Relaxed structures from a DFT study of interstitial O at the 1/2⟨111⟩ 71° mixed dislocation in W (Im-3m)

They can include metastable forms and reference structures, such as a clean host or a free molecule. Learned potentials proposed many of the starting structures, and made any amorphous part.

The defect in the dipole's cell (OW609), relaxed in PBEsol with the first 414 atoms held:
610
Lattice="37.532 0 -0.4553 1.2473 31.2353 0.4388 0 0 8.1959" pbc="T T T"
W 36.922 8.81 -0.157
W 33.022 10.916 -0.154
W 36.726 13.341 -0.213
W 33.29 2.059 -0.055
W 29.279 4.149 -0.1
W 21.42 4.219 -0.142
W 37.208 4.397 -0.07
W 25.363 6.362 -0.116
W 33.159 6.452 -0.11
W 17.566 6.561 -0.118
W 29.231 8.595 -0.12
W 21.526 8.669 -0.101
W 25.385 10.83 -0.106
W 17.797 11.057 -0.054
W 29.192 13.066 -0.135
W 21.614 13.177 -0.065
W 37.399 0.061 0.01
W 13.908 8.953 -0.039
W 6.756 9.249 0.12
W 10.371 11.446 0.058
W 6.653 13.708 0.131
W 2.994 11.273 0.212
W 3.523 6.744 0.343
W 3.838 2.419 0.469
W 7.911 0.322 0.568
W 7.907 4.784 0.565
W 15.943 0.062 0.672
W 11.978 2.424 0.666
W 35.546 11.012 0.735
W 35.432 15.554 0.689
W 24.043 4.155 0.781
W 31.907 4.207 0.823
W 16.131 4.413 0.751
W 27.957 6.356 0.797
W 20.171 6.474 0.792
W 35.771 6.537 0.798
W 12.288 6.76 0.789
W 24.091 8.611 0.802
W 31.803 8.641 0.783
W 16.423 8.842 0.838
W 27.934 10.818 0.79
W 20.313 10.959 0.836
W 24.13 13.098 0.822
W 31.718 13.124 0.751
W 35.968 2.169 0.872
W 12.826 11.303 0.92
W 16.62 13.393 0.892
W 20.399 15.504 0.876
W 16.709 17.959 0.935
W 9.076 9.259 1.008
W 9.16 13.718 0.997
W 12.926 15.843 0.955
W 9.161 18.182 1.005
W 5.337 20.39 1.029
W 12.977 20.359 0.983
W 1.452 22.523 1.033
W 16.852 22.491 0.982
W 9.16 22.655 1.008
W 13.052 24.835 1.013
W 5.264 24.85 1.003
W 1.271 26.945 0.972
W 9.16 27.111 1.008
W 5.193 29.272 0.968
W 13.122 29.267 1.047
W 5.451 11.428 1.072
W 1.678 13.475 1.123
W 5.385 15.907 1.051
W 1.591 18.018 1.079
W 1.912 8.925 1.174
W 2.36 4.516 1.311
W 6.277 6.861 1.318
W 2.561 0.18 1.399
W 6.558 2.53 1.437
W 10.575 0.283 1.526
W 37.806 20.226 1.523
W 14.682 2.297 1.61
W 10.719 4.663 1.593
W 34.229 13.221 1.635
W 37.92 15.684 1.569
W 18.784 4.309 1.671
W 34.549 4.293 1.742
W 22.768 6.404 1.702
W 30.556 6.389 1.712
W 14.949 6.658 1.708
W 26.66 8.584 1.707
W 18.968 8.748 1.732
W 34.368 8.715 1.682
W 30.483 10.849 1.685
W 22.843 10.88 1.731
W 26.659 13.057 1.709
W 11.452 9.096 1.848
W 15.3 11.17 1.795
W 19.111 13.28 1.779
W 15.421 15.735 1.838
W 7.911 11.514 1.931
W 11.654 13.638 1.864
W 7.902 15.95 1.929
W 11.69 18.141 1.892
W 15.507 20.279 1.878
W 7.886 20.421 1.924
W 4.017 22.598 1.932
W 11.729 22.629 1.912
W 15.649 24.765 1.923
W 7.863 24.883 1.917
W 3.912 27.032 1.891
W 11.777 27.084 1.933
W 7.839 29.327 1.903
W 4.376 9.074 2.019
W 4.16 13.613 1.998
W 4.102 18.114 1.963
W 15.78 29.173 1.978
W 0.517 11.131 2.072
W 0.861 6.637 2.158
W 5.245 0.282 2.342
W 1.129 2.289 2.257
W 5.096 4.655 2.27
W 9.261 2.533 2.429
W 13.256 0.18 2.469
W 17.369 2.176 2.541
W 9.531 6.867 2.54
W 36.726 13.341 2.519
W 36.627 17.897 2.471
W 29.279 4.149 2.632
W 21.42 4.219 2.59
W 13.451 4.529 2.555
W 25.363 6.362 2.616
W 33.159 6.452 2.622
W 17.566 6.561 2.614
W 29.231 8.595 2.612
W 21.526 8.669 2.631
W 36.922 8.81 2.575
W 25.385 10.83 2.626
W 33.022 10.916 2.578
W 29.192 13.066 2.597
W 37.399 0.061 2.742
W 33.29 2.059 2.677
W 37.208 4.397 2.662
W 13.908 8.953 2.693
W 17.797 11.057 2.678
W 21.614 13.177 2.667
W 14.137 13.515 2.74
W 17.91 15.619 2.723
W 10.371 11.446 2.79
W 10.42 15.925 2.807
W 14.206 18.062 2.78
W 6.628 18.173 2.849
W 10.435 20.409 2.82
W 6.588 22.644 2.835
W 14.294 22.57 2.815
W 2.66 24.786 2.824
W 10.456 24.877 2.831
W 6.541 27.09 2.815
W 2.529 29.18 2.769
W 10.478 29.326 2.844
W 6.756 9.249 2.852
W 2.994 11.273 2.944
W 6.653 13.708 2.863
W 2.88 15.809 2.904
W 2.798 20.323 2.869
W 14.401 27.02 2.856
W 3.523 6.744 3.075
W 3.838 2.419 3.201
W 7.911 0.322 3.3
W 7.907 4.784 3.297
W 15.943 0.062 3.404
W 11.978 2.424 3.398
W 35.432 15.554 3.421
W 24.043 4.155 3.513
W 16.131 4.413 3.483
W 27.957 6.356 3.529
W 20.171 6.474 3.524
W 35.771 6.537 3.53
W 12.288 6.76 3.521
W 24.091 8.611 3.534
W 31.803 8.641 3.515
W 27.934 10.818 3.522
W 35.546 11.012 3.467
W 31.718 13.124 3.483
W 35.968 2.169 3.604
W 31.907 4.207 3.555
W 16.423 8.842 3.57
W 20.313 10.959 3.568
W 24.13 13.098 3.554
W 16.62 13.393 3.624
W 20.399 15.504 3.608
W 9.076 9.259 3.741
W 12.826 11.303 3.652
W 9.16 13.718 3.729
W 12.926 15.843 3.687
W 16.709 17.959 3.667
W 9.161 18.182 3.737
W 12.977 20.359 3.715
W 16.852 22.491 3.714
W 9.16 22.655 3.74
W 13.052 24.835 3.745
W 5.264 24.85 3.735
W 1.271 26.945 3.704
W 9.16 27.111 3.74
W 5.193 29.272 3.7
W 5.451 11.428 3.804
W 5.385 15.907 3.783
W 1.591 18.018 3.811
W 5.337 20.39 3.761
W 1.452 22.523 3.765
W 13.122 29.267 3.779
W 1.912 8.925 3.906
W 1.678 13.475 3.855
W 2.36 4.516 4.043
W 6.277 6.861 4.05
W 2.561 0.18 4.131
W 6.558 2.53 4.169
W 10.576 0.283 4.258
W 14.682 2.297 4.342
W 10.719 4.663 4.325
W 37.92 15.684 4.301
W 37.806 20.226 4.255
W 18.784 4.309 4.403
W 22.768 6.404 4.434
W 30.556 6.389 4.444
W 14.949 6.658 4.44
W 26.66 8.584 4.439
W 34.368 8.715 4.414
W 30.483 10.849 4.417
W 26.659 13.057 4.441
W 34.229 13.221 4.367
W 34.549 4.293 4.474
W 18.968 8.748 4.464
W 22.843 10.88 4.463
W 15.3 11.17 4.526
W 19.111 13.28 4.511
W 11.452 9.096 4.58
W 11.655 13.638 4.596
W 15.421 15.735 4.57
W 11.69 18.141 4.624
W 15.507 20.279 4.61
W 11.729 22.629 4.644
W 7.863 24.883 4.649
W 3.912 27.032 4.623
W 7.839 29.327 4.635
W 7.911 11.514 4.663
W 4.16 13.613 4.73
W 7.902 15.95 4.661
W 4.102 18.114 4.695
W 7.886 20.421 4.656
W 4.017 22.598 4.664
W 15.649 24.765 4.655
W 11.777 27.084 4.665
W 15.78 29.173 4.71
W 4.376 9.074 4.751
W 0.517 11.131 4.804
W 0.861 6.637 4.89
W 1.129 2.289 4.989
W 5.096 4.655 5.002
W 5.245 0.282 5.074
W 13.256 0.18 5.201
W 9.261 2.533 5.161
W 36.627 17.897 5.203
W 17.369 2.176 5.273
W 21.42 4.219 5.322
W 13.451 4.529 5.287
W 25.363 6.362 5.348
W 17.566 6.561 5.346
W 9.53 6.866 5.272
W 29.231 8.595 5.344
W 36.922 8.81 5.307
W 33.022 10.916 5.31
W 29.192 13.066 5.329
W 36.726 13.341 5.251
W 33.29 2.059 5.409
W 29.279 4.149 5.364
W 37.207 4.397 5.394
W 33.159 6.452 5.354
W 21.526 8.669 5.363
W 13.908 8.953 5.425
W 25.385 10.83 5.358
W 17.797 11.057 5.41
W 21.614 13.177 5.399
W 37.399 0.061 5.474
W 10.371 11.446 5.522
W 14.137 13.515 5.472
W 17.91 15.619 5.455
W 10.42 15.925 5.539
W 14.206 18.062 5.511
W 14.294 22.57 5.547
W 6.541 27.09 5.547
W 2.529 29.18 5.501
W 6.756 9.249 5.584
W 6.653 13.708 5.595
W 2.88 15.809 5.636
W 6.628 18.173 5.581
W 2.798 20.323 5.601
W 10.435 20.409 5.552
W 6.588 22.644 5.567
W 2.66 24.786 5.556
W 10.456 24.877 5.563
W 14.401 27.02 5.588
W 10.478 29.326 5.576
W 2.994 11.273 5.676
W 3.523 6.744 5.807
W 3.838 2.419 5.933
W 7.911 0.322 6.032
W 7.907 4.784 6.029
W 15.943 0.062 6.136
W 11.978 2.424 6.13
W 24.043 4.155 6.245
W 16.131 4.413 6.215
W 31.803 8.641 6.246
W 35.546 11.012 6.199
W 31.718 13.124 6.215
W 35.432 15.554 6.153
W 35.968 2.169 6.336
W 31.907 4.207 6.287
W 27.957 6.356 6.261
W 20.171 6.474 6.256
W 35.771 6.537 6.262
W 12.288 6.76 6.253
W 24.091 8.611 6.266
W 16.423 8.842 6.302
W 27.934 10.818 6.254
W 20.313 10.959 6.3
W 24.13 13.098 6.286
W 20.399 15.504 6.34
W 12.826 11.303 6.384
W 16.62 13.393 6.356
W 12.926 15.843 6.419
W 16.709 17.959 6.399
W 12.977 20.359 6.447
W 16.852 22.491 6.446
W 1.271 26.945 6.436
W 5.193 29.272 6.432
W 9.076 9.26 6.472
W 5.451 11.428 6.536
W 9.16 13.718 6.46
W 5.385 15.907 6.515
W 1.591 18.018 6.543
W 9.161 18.182 6.469
W 5.337 20.39 6.493
W 1.452 22.523 6.497
W 9.16 22.655 6.472
W 13.052 24.835 6.477
W 5.264 24.85 6.467
W 9.16 27.111 6.472
W 13.122 29.267 6.511
W 1.912 8.925 6.638
W 1.678 13.475 6.587
W 2.36 4.516 6.775
W 6.277 6.861 6.782
W 2.561 0.18 6.863
W 6.558 2.53 6.901
W 10.575 0.283 6.99
W 37.92 15.684 7.033
W 37.806 20.226 6.987
W 14.682 2.297 7.074
W 18.784 4.309 7.135
W 10.719 4.663 7.057
W 34.368 8.715 7.146
W 30.483 10.849 7.149
W 34.229 13.221 7.099
W 34.549 4.293 7.206
W 22.768 6.404 7.166
W 30.556 6.389 7.176
W 14.949 6.658 7.172
W 26.66 8.584 7.171
W 18.968 8.748 7.196
W 22.843 10.88 7.195
W 26.659 13.057 7.173
W 19.111 13.28 7.243
W 11.452 9.096 7.312
W 15.3 11.17 7.259
W 11.654 13.638 7.328
W 15.421 15.735 7.302
W 15.507 20.279 7.342
W 7.911 11.514 7.395
W 7.902 15.95 7.393
W 4.102 18.114 7.427
W 11.69 18.141 7.356
W 7.886 20.421 7.388
W 4.017 22.598 7.396
W 11.729 22.629 7.376
W 15.649 24.765 7.387
W 7.863 24.883 7.381
W 3.912 27.032 7.355
W 11.777 27.084 7.397
W 15.78 29.173 7.442
W 7.839 29.327 7.367
W 4.376 9.074 7.483
W 0.517 11.131 7.536
W 4.16 13.613 7.462
W 0.861 6.637 7.622
W 1.129 2.289 7.721
W 5.096 4.655 7.734
W 5.245 0.282 7.806
W 13.256 0.18 7.933
W 9.261 2.532 7.893
W 36.627 17.897 7.935
W 17.369 2.176 8.005
W 13.451 4.529 8.019
W 9.531 6.866 8.004
W 14.137 13.515 8.204
W 17.91 15.619 8.187
W 14.206 18.062 8.244
W 2.529 29.18 8.234
W 10.42 15.925 8.271
W 6.628 18.173 8.313
W 2.798 20.323 8.333
W 10.435 20.409 8.284
W 6.588 22.644 8.299
W 14.294 22.57 8.279
W 2.66 24.786 8.288
W 10.456 24.877 8.295
W 14.401 27.02 8.32
W 6.541 27.09 8.279
W 10.478 29.326 8.308
W 2.88 15.809 8.368
W 25.341 1.912 -0.131
W 26.046 24.332 0.187
W 22.346 26.716 0.156
W 22.562 31.062 0.244
W 26.56 28.706 0.281
W 30.747 26.582 0.446
W 30.574 30.956 0.368
W 34.697 28.956 0.457
W 35.307 20.106 0.641
W 34.974 24.604 0.559
W 20.04 2.068 0.735
W 31.663 17.622 0.716
W 31.462 22.16 0.682
W 27.98 1.91 0.81
W 27.918 15.287 0.786
W 27.91 19.711 0.789
W 24.163 17.599 0.852
W 20.515 20.067 0.922
W 24.347 22.14 0.887
W 20.849 24.582 1.006
W 17.032 26.932 1.043
W 25.072 26.589 1.109
W 21.128 28.95 1.102
W 25.241 30.959 1.185
W 29.265 28.699 1.272
W 33.259 31.062 1.314
W 29.678 24.338 1.447
W 33.475 26.73 1.407
W 37.387 29.073 1.387
W 33.919 22.312 1.537
W 37.586 24.702 1.461
W 34.144 17.762 1.591
W 30.375 19.804 1.642
W 22.698 1.972 1.665
W 30.626 1.968 1.745
W 26.66 4.127 1.705
W 30.436 15.329 1.663
W 26.658 17.52 1.717
W 26.741 21.98 1.705
W 22.894 15.396 1.759
W 19.2 17.845 1.822
W 22.989 19.932 1.798
W 19.391 22.396 1.878
W 23.467 24.479 1.934
W 19.679 26.83 1.963
W 23.832 28.822 2.047
W 19.874 31.181 2.042
W 27.923 26.424 2.131
W 27.908 30.912 2.14
W 31.988 28.826 2.246
W 35.955 31.18 2.249
W 36.151 26.846 2.331
W 36.436 22.427 2.416
W 32.324 24.495 2.377
W 32.941 15.428 2.541
W 32.831 19.964 2.499
W 25.342 1.912 2.601
W 25.4 15.313 2.64
W 29.168 17.527 2.584
W 29.071 21.981 2.587
W 21.683 17.724 2.707
W 25.446 19.796 2.659
W 18.021 20.181 2.769
W 21.901 22.284 2.761
W 18.247 24.68 2.832
W 26.239 24.369 2.869
W 22.349 26.722 2.887
W 18.447 29.066 2.904
W 26.554 28.703 3.008
W 22.561 31.063 2.975
W 30.574 30.955 3.102
W 30.751 26.596 3.184
W 34.697 28.956 3.189
W 34.973 24.604 3.288
W 31.662 17.624 3.447
W 35.308 20.106 3.373
W 31.454 22.165 3.417
W 27.979 1.911 3.541
W 20.04 2.069 3.468
W 27.918 15.288 3.517
W 27.907 19.722 3.515
W 24.165 17.602 3.583
W 24.363 22.15 3.612
W 20.516 20.069 3.655
W 20.849 24.584 3.741
W 25.08 26.575 3.84
W 17.032 26.931 3.775
W 21.129 28.951 3.834
W 25.244 30.956 3.917
W 29.264 28.705 4
W 33.261 31.062 4.047
W 29.582 24.372 4.14
W 33.474 26.728 4.138
W 37.387 29.073 4.119
W 37.586 24.702 4.193
W 34.144 17.762 4.322
W 33.919 22.312 4.268
W 22.699 1.973 4.397
W 26.66 4.128 4.438
W 30.436 15.329 4.394
W 26.66 17.52 4.449
W 30.374 19.807 4.373
W 26.75 21.985 4.446
W 30.625 1.967 4.478
W 22.893 15.396 4.491
W 22.991 19.938 4.529
W 19.2 17.845 4.555
W 19.391 22.395 4.61
W 23.49 24.479 4.645
W 19.68 26.832 4.694
W 27.925 26.485 4.826
W 23.833 28.82 4.777
W 19.875 31.18 4.774
W 27.908 30.915 4.875
W 31.989 28.827 4.978
W 35.955 31.18 4.982
W 36.436 22.428 5.147
W 32.336 24.493 5.101
W 36.151 26.846 5.063
W 32.833 19.96 5.231
W 25.342 1.912 5.332
W 32.941 15.428 5.273
W 29.168 17.527 5.314
W 29.08 21.97 5.32
W 25.4 15.313 5.371
W 21.683 17.724 5.438
W 25.447 19.792 5.387
W 18.021 20.181 5.502
W 21.904 22.288 5.491
W 26.205 24.352 5.574
W 18.248 24.679 5.565
W 22.346 26.717 5.617
W 18.447 29.066 5.637
W 26.554 28.702 5.742
W 22.561 31.063 5.707
W 30.576 30.958 5.832
W 30.743 26.586 5.912
W 34.697 28.956 5.921
W 34.976 24.603 6.021
W 35.308 20.105 6.105
W 31.465 22.16 6.146
W 20.04 2.067 6.2
W 27.919 15.287 6.249
W 31.663 17.621 6.179
W 27.912 19.713 6.244
W 27.979 1.911 6.274
W 24.166 17.601 6.316
W 24.363 22.145 6.343
W 20.517 20.068 6.386
W 20.848 24.582 6.47
W 17.033 26.932 6.507
W 25.065 26.594 6.566
W 21.129 28.949 6.566
W 25.243 30.956 6.65
W 29.262 28.711 6.736
W 33.26 31.062 6.779
W 29.717 24.332 6.868
W 37.586 24.702 6.924
W 33.476 26.729 6.869
W 37.387 29.073 6.851
W 33.924 22.31 7
W 22.699 1.972 7.129
W 30.436 15.329 7.126
W 34.144 17.761 7.055
W 30.375 19.802 7.105
O 27.63 24.469 7.094
W 30.626 1.968 7.21
W 26.66 4.128 7.17
W 22.893 15.395 7.222
W 26.659 17.519 7.181
W 26.736 21.933 7.186
W 19.2 17.845 7.286
W 22.992 19.937 7.262
W 19.39 22.395 7.342
W 23.487 24.478 7.382
W 19.677 26.831 7.426
W 23.829 28.823 7.51
W 19.875 31.181 7.505
W 27.941 26.466 7.628
W 27.908 30.914 7.607
W 31.986 28.822 7.71
W 35.955 31.18 7.714
W 32.353 24.49 7.84
W 36.152 26.845 7.795
W 36.437 22.428 7.88
W 32.94 15.428 8.006
W 29.168 17.525 8.048
W 32.832 19.962 7.963
W 29.089 21.944 8.049
W 25.4 15.313 8.103
W 25.452 19.798 8.12
W 21.682 17.723 8.17
W 18.021 20.181 8.233
W 21.898 22.284 8.222
W 18.245 24.679 8.297
W 18.447 29.066 8.369
